Relaxed surfaces of TaPdO4 (Cmmm)

Miller indices refer to the conventional cell with roughly a = 6.5 Å, b = 6.7 Å, c = 3.1 Å. A slab's termination, or an adsorbate's site, needn't be the most stable one. Unless it was free, the lattice is the bulk crystal's, which may come from another functional.

A (010) slab (24 O, 6 Pd and 6 Ta atoms), relaxed in RPBE:
36
Lattice="3.0988 0 0 0 13.3895 0 0 0 24.7243" pbc="T T F"
O 1.549 0.007 7.717
O 1.549 6.702 7.717
O 0 2.017 8.727
O 0 4.69 8.722
O 0 8.712 8.727
O 0 11.385 8.722
Pd 1.549 3.354 8.752
Pd 1.549 10.049 8.752
Ta 0 0.006 8.86
Ta 0 6.701 8.86
O 1.549 0.004 10.301
O 1.549 6.699 10.301
O 1.549 3.358 11.104
O 1.549 10.053 11.104
Pd 1.549 0.009 12.362
O 0 1.328 12.358
Ta 0 3.356 12.362
O 0 5.384 12.366
Pd 1.549 6.703 12.362
O 0 8.022 12.358
Ta 0 10.051 12.362
O 0 12.079 12.366
O 1.549 3.354 13.62
O 1.549 10.049 13.62
O 1.549 0.013 14.423
O 1.549 6.708 14.423
Ta 0 0.011 15.864
Ta 0 6.706 15.864
O 0 2.022 16.002
Pd 1.549 3.358 15.973
O 0 4.695 15.997
O 0 8.717 16.002
Pd 1.549 10.053 15.973
O 0 11.39 15.997
O 1.549 0.01 17.007
O 1.549 6.705 17.007

A (010) slab with O added as an adsorbate (49 O, 12 Pd and 12 Ta atoms, net moment 1.5 μB), relaxed in RPBE with the first 48 atoms held:
73
Lattice="6.1975 0 0 0 13.3895 0 0 0 24.7243" pbc="T T F"
O 1.549 0.007 6.467
O 4.648 0.007 6.467
O 1.549 6.702 6.467
O 4.648 6.702 6.467
O 0 2.017 7.477
O 3.099 2.017 7.477
Pd 1.549 3.354 7.502
Pd 4.648 3.354 7.502
O 0 4.69 7.472
O 3.099 4.69 7.472
O 0 8.712 7.477
O 3.099 8.712 7.477
Pd 1.549 10.049 7.502
Pd 4.648 10.049 7.502
O 0 11.385 7.472
O 3.099 11.385 7.472
Ta 0 0.006 7.61
Ta 3.099 0.006 7.61
Ta 0 6.701 7.61
Ta 3.099 6.701 7.61
O 1.549 0.004 9.051
O 4.648 0.004 9.051
O 1.549 6.699 9.051
O 4.648 6.699 9.051
O 1.549 3.358 9.854
O 4.648 3.358 9.854
O 1.549 10.053 9.854
O 4.648 10.053 9.854
Pd 1.549 0.009 11.112
Pd 4.648 0.009 11.112
O 0 1.328 11.108
O 3.099 1.328 11.108
Ta 0 3.356 11.112
Ta 3.099 3.356 11.112
O 0 5.384 11.116
O 3.099 5.384 11.116
Pd 1.549 6.703 11.112
Pd 4.648 6.703 11.112
O 0 8.022 11.108
O 3.099 8.022 11.108
Ta 0 10.051 11.112
Ta 3.099 10.051 11.112
O 0 12.079 11.116
O 3.099 12.079 11.116
O 1.549 3.354 12.37
O 4.648 3.354 12.37
O 1.549 10.049 12.37
O 4.648 10.049 12.37
O 1.549 6.745 13.166
O 4.648 6.742 13.166
O 1.549 13.373 13.167
O 4.648 13.377 13.166
O 0.005 2.039 14.601
O 3.094 2.039 14.601
Pd 1.549 3.364 14.622
Pd 4.648 3.365 14.641
O 0.006 4.69 14.596
O 3.093 4.69 14.596
Ta 0.001 6.733 14.6
Ta 3.097 6.733 14.6
Ta 0.001 13.387 14.6
Ta 3.097 13.387 14.6
O 3.099 8.715 14.787
O 6.197 8.715 14.787
Pd 1.549 10.06 14.784
Pd 4.648 10.06 14.78
O 3.099 11.405 14.785
O 6.197 11.405 14.785
O 1.549 0.066 15.742
O 4.648 0.081 15.739
O 4.648 6.648 15.738
O 1.549 6.663 15.741
O 1.549 3.368 16.504

A (010) slab with Cl added as an adsorbate (1 Cl, 48 O, 12 Pd and 12 Ta atoms, net moment 3.7 μB), relaxed in RPBE with the first 48 atoms held:
73
Lattice="6.1975 0 0 0 13.3895 0 0 0 24.7243" pbc="T T F"
O 1.549 0.007 6.467
O 4.648 0.007 6.467
O 1.549 6.702 6.467
O 4.648 6.702 6.467
O 0 2.017 7.477
O 3.099 2.017 7.477
Pd 1.549 3.354 7.502
Pd 4.648 3.354 7.502
O 0 4.69 7.472
O 3.099 4.69 7.472
O 0 8.712 7.477
O 3.099 8.712 7.477
Pd 1.549 10.049 7.502
Pd 4.648 10.049 7.502
O 0 11.385 7.472
O 3.099 11.385 7.472
Ta 0 0.006 7.61
Ta 3.099 0.006 7.61
Ta 0 6.701 7.61
Ta 3.099 6.701 7.61
O 1.549 0.004 9.051
O 4.648 0.004 9.051
O 1.549 6.699 9.051
O 4.648 6.699 9.051
O 1.549 3.358 9.854
O 4.648 3.358 9.854
O 1.549 10.053 9.854
O 4.648 10.053 9.854
Pd 1.549 0.009 11.112
Pd 4.648 0.009 11.112
O 0 1.328 11.108
O 3.099 1.328 11.108
Ta 0 3.356 11.112
Ta 3.099 3.356 11.112
O 0 5.384 11.116
O 3.099 5.384 11.116
Pd 1.549 6.703 11.112
Pd 4.648 6.703 11.112
O 0 8.022 11.108
O 3.099 8.022 11.108
Ta 0 10.051 11.112
Ta 3.099 10.051 11.112
O 0 12.079 11.116
O 3.099 12.079 11.116
O 1.549 3.354 12.37
O 4.648 3.354 12.37
O 1.549 10.049 12.37
O 4.648 10.049 12.37
O 1.55 0.042 13.164
O 4.648 0.041 13.164
O 1.55 6.676 13.164
O 4.648 6.678 13.164
Ta 0.001 0.029 14.599
Ta 3.096 0.029 14.599
Ta 0.001 6.687 14.599
Ta 3.097 6.687 14.599
O 0.004 8.728 14.6
O 3.096 8.728 14.6
Pd 1.55 10.053 14.621
Pd 4.648 10.053 14.638
O 0.004 11.377 14.597
O 3.096 11.378 14.597
O 3.1 2.015 14.779
O 6.197 2.015 14.779
Pd 1.55 3.358 14.774
Pd 4.648 3.358 14.766
O 3.1 4.701 14.778
O 6.196 4.701 14.778
O 1.549 6.742 15.737
O 4.648 6.765 15.738
O 4.648 13.339 15.737
O 1.549 13.363 15.737
Cl 1.55 10.054 16.914
